Relaxed structures from a DFT study of Sn on Ga's site at the threading screw (c-type) dislocation in GaN (P63mc)

They can include metastable forms and reference structures, such as a clean host or a free molecule. Learned potentials proposed many of the starting structures, and made any amorphous part.

The defect in the dipole's cell (Ga335N336Sn, charge +1), relaxed in r2SCAN:
672
Lattice="17.5781 -19.2567 2.5678 20.6375 19.2567 -2.5087 0 0 10.3674" pbc="T T T"
N 15.382 13.294 -1.391
N 16.968 10.531 -1.34
N 23.312 10.566 -1.306
N 24.895 13.33 -1.295
N 20.139 10.552 -1.245
N 18.546 13.312 -1.19
N 21.721 13.325 -1.163
N 23.292 16.094 -0.993
Ga 13.75 8.691 -0.919
Ga 26.52 8.736 -0.888
N 20.115 16.084 -0.948
Ga 15.348 11.442 -0.8
Ga 15.343 5.945 -0.661
Ga 24.911 6.003 -0.675
Ga 16.941 8.698 -0.685
Ga 23.325 8.734 -0.668
Ga 24.925 11.48 -0.734
Ga 20.134 8.718 -0.599
Ga 18.537 11.457 -0.62
Ga 21.731 11.472 -0.599
Ga 16.937 14.203 -0.572
Ga 18.539 5.962 -0.51
Ga 21.727 5.982 -0.512
Ga 20.129 14.212 -0.461
Ga 23.322 14.223 -0.512
N 4.25 3.241 -0.254
Ga 16.95 3.211 -0.328
Ga 20.137 3.226 -0.277
Ga 23.312 3.251 -0.34
Ga 18.521 16.954 -0.238
Ga 21.706 16.964 -0.226
Ga 12.197 0.46 0.017
Ga 15.382 0.466 -0.01
Ga 18.561 0.47 0.004
Ga 21.724 0.485 0.017
Ga 24.844 0.52 -0.003
N 32.826 3.227 0.007
N 7.496 3.229 0.055
N 9.264 0.387 0.231
Ga 2.636 2.288 0.229
Ga 5.83 2.286 0.35
Ga 23.373 -2.267 0.389
Ga 34.473 2.266 0.387
N 28.238 -3.177 0.484
Ga 13.824 -2.284 0.479
N 9.053 5.948 0.499
N 31.232 5.967 0.478
Ga 26.552 -2.247 0.635
Ga 31.282 2.305 0.688
N 29.588 3.212 0.654
N 10.62 8.701 0.693
N 29.657 8.732 0.735
Ga 24.975 -5.023 0.787
N 8.947 -3.145 0.772
N 10.74 3.211 0.804
N 7.43 -5.923 0.916
Ga 12.243 -5.021 0.905
Ga 10.633 -2.243 0.934
Ga 9.051 2.383 0.869
Ga 7.394 5.029 0.869
Ga 32.883 5.037 0.854
N 28.065 5.967 0.933
N 12.222 5.942 0.969
N 13.793 8.694 1.037
Ga 10.651 -7.766 1.139
Ga 26.564 -7.793 1.081
Ga 8.985 7.774 1.147
N 26.485 8.733 1.067
Ga 28.144 -5.019 1.191
N 31.375 -3.179 1.155
N 15.391 11.437 1.153
N 24.899 11.498 1.221
N 5.813 -3.163 1.312
N 26.499 3.177 1.347
Ga 29.714 5.037 1.317
N 15.372 5.918 1.296
N 24.902 5.958 1.28
N 16.964 8.685 1.269
N 23.313 8.723 1.286
N 18.553 11.464 1.334
Ga 29.738 -7.802 1.446
Ga 9.063 -4.982 1.359
N 13.8 3.135 1.435
Ga 10.583 5.02 1.388
N 18.552 5.932 1.445
N 21.729 5.948 1.443
N 20.138 8.707 1.354
N 21.725 11.481 1.355
N 16.976 14.224 1.382
N 23.308 14.253 1.443
Ga 7.478 -7.766 1.496
N 34.517 -3.172 1.519
Ga 12.163 7.781 1.534
Ga 28.115 7.812 1.545
N 20.137 14.237 1.492
Ga 29.727 -2.252 1.58
N 16.972 3.164 1.629
N 23.331 3.185 1.616
Ga 13.757 10.528 1.646
Ga 31.329 -5.058 1.689
N 7.162 -0.371 1.659
N 28.238 0.371 1.745
N 20.152 3.179 1.679
Ga 26.523 10.571 1.714
N 18.547 16.993 1.715
N 21.712 17.002 1.728
Ga 5.876 -5.029 1.781
N 4.164 -0.39 1.802
Ga 26.527 5.069 1.822
Ga 15.347 7.778 1.837
Ga 24.929 7.817 1.848
Ga 15.374 13.247 1.841
Ga 7.397 -2.252 1.885
N 1.023 -0.41 1.852
N 32.876 -0.382 1.876
N 36.068 -0.413 1.924
N 15.413 0.393 1.946
Ga 28.134 2.325 1.879
Ga 13.751 5.024 1.865
Ga 16.953 10.521 1.891
Ga 23.334 10.563 1.925
Ga 24.93 13.321 1.933
N 29.519 -0.277 2.022
N 12.25 0.288 1.972
N 18.587 0.418 1.96
N 21.772 0.426 1.974
N 24.973 0.416 1.959
Ga 18.544 7.788 1.995
Ga 21.737 7.807 2
Ga 20.141 10.546 1.986
Ga 18.546 13.284 2.04
Ga 12.229 2.217 2.05
Ga 16.948 5.039 2.095
Ga 23.333 5.064 2.086
Ga 21.735 13.302 2.067
N 18.613 -16.022 2.248
Ga 4.25 -2.279 2.184
Ga 32.908 -2.303 2.159
N 2.62 2.351 2.185
Ga 20.143 5.051 2.162
Ga 23.324 16.058 2.234
N 15.402 -16.027 2.305
N 17.017 -2.338 2.276
N 20.209 -2.326 2.262
N 23.412 -2.322 2.347
Ga 8.805 0.342 2.306
Ga 15.379 2.286 2.315
Ga 24.932 2.319 2.289
N 34.446 2.341 2.346
N 5.806 2.38 2.299
Ga 20.131 16.04 2.28
N 13.836 -2.363 2.43
Ga 18.56 2.299 2.396
Ga 21.746 2.31 2.398
N 17.004 -13.288 2.501
N 20.214 -13.284 2.507
N 18.614 -5.071 2.483
N 21.813 -5.063 2.534
N 18.61 -10.549 2.603
N 17.012 -7.813 2.627
N 20.214 -7.807 2.615
N 15.419 -5.081 2.581
N 26.645 -2.338 2.609
Ga 2.604 0.462 2.587
Ga 5.718 0.474 2.581
N 13.796 -13.286 2.653
N 23.426 -13.29 2.688
N 15.405 -10.551 2.682
N 21.817 -10.546 2.681
N 25.01 -5.05 2.742
Ga 13.844 -0.461 2.749
Ga 17.002 -0.455 2.698
Ga 20.176 -0.446 2.703
Ga 23.359 -0.433 2.735
Ga 34.492 0.442 2.693
Ga 31.38 0.545 2.701
Ga 37.661 0.453 2.667
N 31.242 2.422 2.658
Ga 17.023 -16.973 2.801
N 13.813 -7.816 2.792
N 23.415 -7.801 2.755
Ga 26.555 -0.431 2.773
N 8.965 2.269 2.825
N 7.423 5.059 2.823
N 32.851 5.081 2.809
N 25.017 -10.553 2.914
N 12.201 -10.537 2.909
N 12.232 -5.091 2.857
N 10.678 -2.422 2.894
N 26.603 -7.801 3.037
Ga 18.613 -3.203 2.977
Ga 21.797 -3.192 3.016
Ga 4.205 3.212 2.973
Ga 15.424 -14.224 3.125
Ga 18.611 -14.22 3.057
Ga 21.795 -14.221 3.144
N 10.61 -7.771 3.096
N 28.201 -5.063 3.15
Ga 15.442 -3.211 3.064
Ga 10.716 -0.536 3.103
N 9.032 7.765 3.105
Ga 17.018 -11.47 3.235
Ga 20.203 -11.466 3.237
Ga 17.027 -5.961 3.201
Ga 20.207 -5.954 3.181
Ga 24.993 -3.172 3.195
Ga 32.891 3.207 3.233
Ga 15.432 -8.718 3.339
Ga 18.614 -8.713 3.254
Ga 21.797 -8.709 3.321
Ga 23.387 -5.946 3.312
N 9.01 -4.991 3.32
Ga 7.379 3.178 3.268
N 10.628 4.969 3.349
N 29.634 5.038 3.277
Ga 13.832 -11.463 3.387
Ga 23.385 -11.47 3.4
N 29.786 -7.803 3.402
Ga 13.853 -5.973 3.381
Ga 12.302 -3.24 3.361
Ga 24.973 -8.716 3.537
N 7.433 -7.753 3.453
N 29.924 -2.481 3.501
N 12.205 7.749 3.492
N 28.068 7.799 3.502
Ga 12.24 -8.701 3.568
Ga 26.553 -5.959 3.607
N 31.416 -5.092 3.636
N 13.792 10.524 3.601
Ga 10.653 -11.459 3.681
Ga 10.655 -5.931 3.723
N 5.844 -4.98 3.739
Ga 28.182 -3.243 3.725
Ga 8.98 5.921 3.723
Ga 31.295 5.953 3.703
N 26.488 10.567 3.669
N 7.428 -2.171 3.844
N 27.959 2.26 3.819
N 13.797 4.983 3.823
N 26.463 5.046 3.775
N 15.378 7.761 3.792
N 24.896 7.806 3.802
N 16.968 10.532 3.843
N 15.381 13.297 3.792
Ga 9.064 -8.69 3.899
Ga 28.149 -8.721 3.869
Ga 29.628 3.23 3.9
N 18.555 7.778 3.948
Ga 10.572 8.692 3.921
N 20.14 10.552 3.939
N 23.313 10.564 3.878
N 24.895 13.33 3.889
Ga 29.749 -5.979 4.036
Ga 9.079 -3.164 3.977
N 12.242 2.175 3.995
Ga 10.565 3.134 3.996
N 16.968 5.01 4.049
N 23.306 5.04 4.038
N 21.726 7.795 3.953
Ga 29.704 8.726 3.962
N 18.546 13.312 3.994
N 21.722 13.324 4.021
Ga 7.478 -5.927 4.143
N 32.987 -2.272 4.105
N 4.254 -2.232 4.14
Ga 29.736 -0.699 4.142
N 20.141 5.026 4.115
N 24.873 2.285 4.239
Ga 12.154 5.926 4.196
Ga 28.105 5.983 4.163
N 20.116 16.083 4.236
N 23.292 16.093 4.191
N 15.383 2.245 4.268
N 18.559 2.264 4.35
Ga 13.75 8.691 4.265
Ga 26.52 8.735 4.296
Ga 31.398 -3.317 4.401
N 21.727 2.275 4.351
Ga 15.348 11.444 4.382
Ga 24.925 11.479 4.449
Ga 5.897 -3.174 4.537
N 2.644 0.502 4.539
N 5.848 0.535 4.513
Ga 15.343 5.945 4.523
Ga 24.916 5.994 4.508
Ga 16.942 8.698 4.498
Ga 23.327 8.731 4.516
N 34.496 0.481 4.645
N 37.673 0.491 4.621
Ga 26.495 3.265 4.576
Ga 20.134 8.717 4.585
Ga 18.537 11.457 4.564
Ga 21.731 11.471 4.585
Ga 16.937 14.203 4.611
Ga 34.529 -3.236 4.747
N 13.777 -0.51 4.705
N 16.977 -0.492 4.652
N 20.158 -0.483 4.657
N 23.314 -0.478 4.687
N 26.404 -0.474 4.73
N 31.31 0.4 4.654
Ga 13.742 3.196 4.657
Ga 18.539 5.962 4.674
Ga 21.729 5.98 4.672
Ga 20.129 14.211 4.723
Ga 23.323 14.223 4.672
N 17.007 -16.918 4.758
Ga 23.318 3.248 4.843
N 18.601 -3.227 4.932
Ga 7.507 -0.403 4.898
Ga 28.009 0.513 4.934
N 4.249 3.24 4.93
Ga 16.951 3.211 4.855
Ga 20.139 3.225 4.907
Ga 18.522 16.954 4.944
N 18.605 -14.175 5.012
N 15.393 -3.233 5.02
N 21.806 -3.223 4.972
Ga 4.259 -0.449 5.036
Ga 21.707 16.964 4.957
N 15.406 -14.181 5.08
N 21.802 -14.167 5.097
N 20.214 -5.964 5.135
Ga 1.06 -0.462 5.08
Ga 32.905 -0.512 5.078
Ga 36.093 -0.477 5.147
N 10.464 -0.407 5.084
N 17.007 -11.442 5.188
N 20.209 -11.438 5.19
N 18.611 -8.704 5.207
N 17.007 -5.967 5.155
N 25.018 -3.218 5.156
Ga 12.197 0.46 5.201
Ga 15.383 0.465 5.173
Ga 18.564 0.47 5.188
Ga 21.732 0.484 5.199
Ga 24.871 0.52 5.181
N 7.496 3.228 5.239
N 32.817 3.217 5.192
N 13.805 -11.441 5.341
N 15.405 -8.704 5.293
N 21.816 -8.705 5.275
N 13.796 -5.963 5.337
N 23.421 -5.964 5.268
N 12.167 -3.206 5.324
N 23.411 -11.45 5.354
N 9.264 0.387 5.415
Ga 2.635 2.288 5.413
Ga 15.424 -16.058 5.532
Ga 18.606 -16.049 5.477
N 12.199 -8.701 5.524
N 25.016 -8.72 5.493
Ga 17.006 -2.285 5.505
Ga 20.192 -2.28 5.489
Ga 5.829 2.285 5.533
N 10.608 -11.461 5.638
N 26.618 -5.962 5.566
Ga 23.377 -2.266 5.57
Ga 34.467 2.261 5.571
Ga 17.016 -13.301 5.73
Ga 20.197 -13.296 5.737
N 10.591 -5.934 5.683
Ga 18.61 -5.036 5.713
N 28.244 -3.177 5.682
Ga 13.824 -2.284 5.662
N 9.053 5.946 5.683
N 31.231 5.966 5.661
Ga 18.609 -10.544 5.834
N 28.198 -8.731 5.826
Ga 20.204 -7.789 5.845
Ga 15.426 -5.038 5.812
Ga 21.796 -5.032 5.763
Ga 26.555 -2.247 5.811
Ga 31.262 2.268 5.834
N 29.581 3.216 5.842
Ga 13.839 -13.296 5.881
Ga 23.378 -13.304 5.914
Ga 15.427 -10.544 5.912
Ga 21.794 -10.545 5.911
N 9.02 -8.697 5.855
Ga 17.019 -7.791 5.858
N 10.62 8.698 5.877
N 29.657 8.732 5.919
Ga 13.834 -7.789 6.023
Ga 23.389 -7.79 5.983
N 29.793 -5.959 5.992
Ga 24.976 -5.025 5.971
N 8.947 -3.145 5.956
N 10.74 3.211 5.988
Ga 32.877 5.028 6.037
Ga 24.978 -10.559 6.142
Ga 12.241 -10.54 6.136
N 7.43 -5.924 6.1
Ga 12.243 -5.021 6.088
Ga 10.633 -2.243 6.118
Ga 9.051 2.382 6.052
Ga 7.394 5.028 6.053
N 28.065 5.968 6.117
N 12.222 5.94 6.152
N 13.793 8.691 6.22
Ga 10.651 -7.767 6.322
Ga 26.565 -7.794 6.263
N 31.378 -3.17 6.334
Ga 8.985 7.772 6.331
N 26.485 8.734 6.251
N 15.394 11.43 6.335
Ga 28.146 -5.023 6.37
N 24.899 11.498 6.404
Ga 9.063 -4.982 6.543
N 5.813 -3.163 6.495
N 26.494 3.179 6.532
Ga 29.714 5.036 6.502
N 15.372 5.917 6.48
N 24.901 5.959 6.462
N 16.965 8.682 6.452
N 20.138 8.707 6.538
N 23.313 8.723 6.469
N 18.553 11.463 6.517
N 21.725 11.481 6.538
Ga 29.739 -7.802 6.629
N 13.8 3.134 6.619
Ga 10.582 5.019 6.571
N 18.552 5.931 6.628
N 21.729 5.949 6.626
N 16.976 14.223 6.566
N 23.308 14.253 6.626
Ga 7.478 -7.767 6.679
N 34.519 -3.172 6.705
Ga 29.726 -2.23 6.71
Ga 12.163 7.779 6.718
Ga 28.115 7.812 6.729
N 20.137 14.237 6.676
N 7.162 -0.371 6.842
N 16.971 3.164 6.812
N 23.33 3.186 6.8
Ga 13.758 10.524 6.829
Ga 31.329 -5.049 6.866
N 28.239 0.365 6.926
N 20.152 3.179 6.862
Ga 26.523 10.571 6.897
N 18.547 16.993 6.898
N 21.713 17.002 6.912
Ga 5.877 -5.029 6.965
N 1.025 -0.41 7.035
N 4.164 -0.39 6.986
Ga 28.127 2.309 7.021
Ga 13.751 5.023 7.049
Ga 26.527 5.068 6.999
Ga 15.348 7.776 7.021
Ga 24.929 7.817 7.03
Ga 15.38 13.235 7.025
Ga 7.397 -2.252 7.068
N 32.893 -0.382 7.051
N 36.073 -0.413 7.106
N 15.413 0.393 7.129
N 18.587 0.418 7.144
N 24.966 0.419 7.145
Ga 16.955 10.518 7.074
Ga 23.334 10.563 7.108
Ga 24.93 13.321 7.117
N 12.25 0.288 7.156
N 21.77 0.426 7.156
Ga 12.229 2.216 7.234
Ga 18.545 7.787 7.179
Ga 21.737 7.807 7.183
Ga 20.141 10.546 7.17
Ga 18.547 13.283 7.223
Ga 32.908 -2.302 7.337
N 29.526 -0.294 7.261
Ga 16.948 5.039 7.279
Ga 20.143 5.051 7.345
Ga 23.333 5.065 7.268
Ga 21.735 13.302 7.25
N 18.611 -16.023 7.432
Ga 4.25 -2.279 7.368
N 20.208 -2.326 7.445
N 2.62 2.351 7.369
Ga 23.324 16.058 7.418
N 15.398 -16.03 7.49
N 17.016 -2.338 7.46
N 23.412 -2.322 7.529
Ga 8.805 0.342 7.489
Ga 15.379 2.285 7.498
Ga 24.931 2.321 7.471
N 34.446 2.341 7.531
N 5.805 2.38 7.482
Ga 20.132 16.039 7.464
N 13.836 -2.363 7.614
Ga 18.56 2.299 7.579
Ga 21.745 2.31 7.581
N 17.002 -13.29 7.684
N 20.213 -13.285 7.691
N 18.614 -5.072 7.667
N 21.812 -5.064 7.718
N 13.792 -13.29 7.838
N 18.609 -10.549 7.787
N 17.011 -7.813 7.811
N 20.213 -7.808 7.798
N 15.419 -5.081 7.765
N 26.644 -2.341 7.793
Ga 2.605 0.462 7.77
Ga 5.718 0.474 7.764
Ga 37.665 0.453 7.85
Ga 31.415 0.56 7.846
N 31.237 2.43 7.823
N 23.426 -13.291 7.872
N 15.404 -10.552 7.866
N 21.816 -10.547 7.865
N 23.414 -7.803 7.938
N 25.009 -5.052 7.927
Ga 13.844 -0.461 7.933
Ga 17.002 -0.455 7.881
Ga 20.175 -0.446 7.886
Ga 23.355 -0.434 7.915
Ga 26.548 -0.429 7.929
Ga 34.503 0.443 7.875
Ga 17.02 -16.974 7.984
N 13.813 -7.816 7.976
N 12.232 -5.091 8.04
N 8.965 2.269 8.008
N 7.423 5.059 8.006
N 32.85 5.083 7.992
N 25.016 -10.556 8.098
N 12.2 -10.537 8.092
N 10.678 -2.423 8.078
Ga 18.61 -14.221 8.241
N 26.599 -7.81 8.219
Ga 15.442 -3.211 8.248
Ga 18.613 -3.203 8.16
Ga 21.796 -3.193 8.199
Ga 4.205 3.212 8.156
Ga 15.421 -14.225 8.309
Ga 21.794 -14.222 8.327
N 10.61 -7.771 8.279
N 28.195 -5.094 8.327
Ga 10.716 -0.536 8.287
N 9.031 7.764 8.289
Ga 17.018 -11.47 8.419
Ga 20.202 -11.467 8.421
Ga 18.613 -8.713 8.438
Ga 17.026 -5.962 8.385
Ga 20.206 -5.954 8.365
Ga 24.989 -3.173 8.378
Ga 32.886 3.208 8.411
Ga 15.431 -8.719 8.523
Ga 21.795 -8.71 8.505
Ga 23.385 -5.947 8.495
N 9.01 -4.991 8.504
Ga 12.302 -3.24 8.544
Ga 7.379 3.178 8.451
N 10.627 4.969 8.533
N 29.634 5.04 8.462
Ga 13.83 -11.466 8.57
Ga 23.383 -11.472 8.583
N 7.433 -7.753 8.636
N 29.786 -7.811 8.586
Ga 13.853 -5.973 8.564
N 29.928 -2.57 8.647
Ga 24.97 -8.721 8.721
N 12.204 7.749 8.676
N 28.069 7.802 8.685
Ga 12.24 -8.701 8.752
Ga 26.545 -5.972 8.792
N 31.422 -5.113 8.816
N 13.791 10.525 8.785
Ga 10.653 -11.46 8.864
Ga 10.655 -5.931 8.907
N 5.844 -4.98 8.923
Ga 28.158 -3.286 8.89
Ga 8.979 5.921 8.907
Ga 31.295 5.955 8.887
N 26.488 10.568 8.853
N 7.428 -2.171 9.027
N 27.944 2.292 8.985
N 13.797 4.983 9.006
N 26.458 5.062 8.954
N 15.378 7.761 8.976
N 24.894 7.811 8.984
Ga 9.064 -8.69 9.083
Ga 28.148 -8.725 9.052
Ga 29.636 3.231 9.076
N 18.554 7.778 9.132
N 21.725 7.796 9.136
Ga 10.572 8.692 9.105
Ga 29.704 8.727 9.146
Ga 29.75 -5.99 9.22
Ga 9.08 -3.164 9.16
N 12.242 2.174 9.179
Ga 10.565 3.134 9.18
N 16.967 5.01 9.233
N 23.304 5.043 9.222
Ga 7.479 -5.927 9.327
N 32.979 -2.271 9.29
N 4.254 -2.232 9.324
N 20.14 5.027 9.298
Ga 28.106 5.987 9.346
N 24.871 2.29 9.424
Ga 12.153 5.926 9.38
Sn 29.694 -0.708 9.464
N 15.383 2.245 9.452
N 18.558 2.264 9.533
N 21.725 2.276 9.534
Ga 31.416 -3.356 9.593
Ga 5.897 -3.174 9.72
N 2.646 0.502 9.723
N 5.849 0.535 9.697
N 16.976 -0.492 9.836
N 20.154 -0.484 9.84
N 31.385 0.462 9.82
N 34.511 0.484 9.829
N 37.678 0.492 9.804
Ga 13.742 3.197 9.841
Ga 26.477 3.298 9.758
N 17.007 -16.917 9.941
Ga 34.531 -3.237 9.929
N 13.776 -0.51 9.889
N 23.302 -0.481 9.868
N 26.384 -0.466 9.892
N 18.6 -3.228 10.115
Ga 7.507 -0.403 10.082
N 18.605 -14.175 10.195
N 15.393 -3.233 10.204
N 21.804 -3.224 10.156
Ga 4.26 -0.449 10.22
Ga 27.845 0.681 10.16
N 15.406 -14.18 10.264
N 21.802 -14.167 10.281
N 17.006 -5.967 10.339
N 20.213 -5.965 10.319
N 25.016 -3.214 10.339
Ga 1.063 -0.462 10.265
Ga 32.938 -0.513 10.279
Ga 36.102 -0.477 10.334
N 10.464 -0.407 10.268
N 17.007 -11.442 10.372
N 20.209 -11.438 10.374
N 18.611 -8.704 10.391
N 23.411 -11.45 10.538
N 13.805 -11.441 10.525
N 15.405 -8.704 10.477
N 21.816 -8.704 10.459
N 13.796 -5.963 10.521
N 23.42 -5.963 10.452
N 12.167 -3.206 10.508
Ga 15.425 -16.057 10.715
Ga 18.606 -16.049 10.66
N 12.199 -8.7 10.708
N 25.015 -8.72 10.677
Ga 17.005 -2.285 10.689
Ga 20.19 -2.28 10.673
N 10.608 -11.46 10.822
N 26.616 -5.961 10.751
Ga 17.016 -13.3 10.913
Ga 20.197 -13.296 10.92
N 10.591 -5.933 10.866
Ga 18.61 -5.036 10.897
Ga 21.795 -5.032 10.947
Ga 18.609 -10.544 11.017
N 9.02 -8.696 11.039
N 28.197 -8.731 11.01
Ga 17.019 -7.791 11.042
Ga 20.204 -7.789 11.029
Ga 15.426 -5.038 10.995
Ga 13.839 -13.295 11.064
Ga 23.378 -13.304 11.098
Ga 15.427 -10.544 11.095
Ga 21.794 -10.544 11.094
Ga 13.834 -7.789 11.206
Ga 23.389 -7.79 11.167
N 29.789 -5.959 11.176
Ga 24.978 -10.559 11.326
Ga 12.241 -10.54 11.319
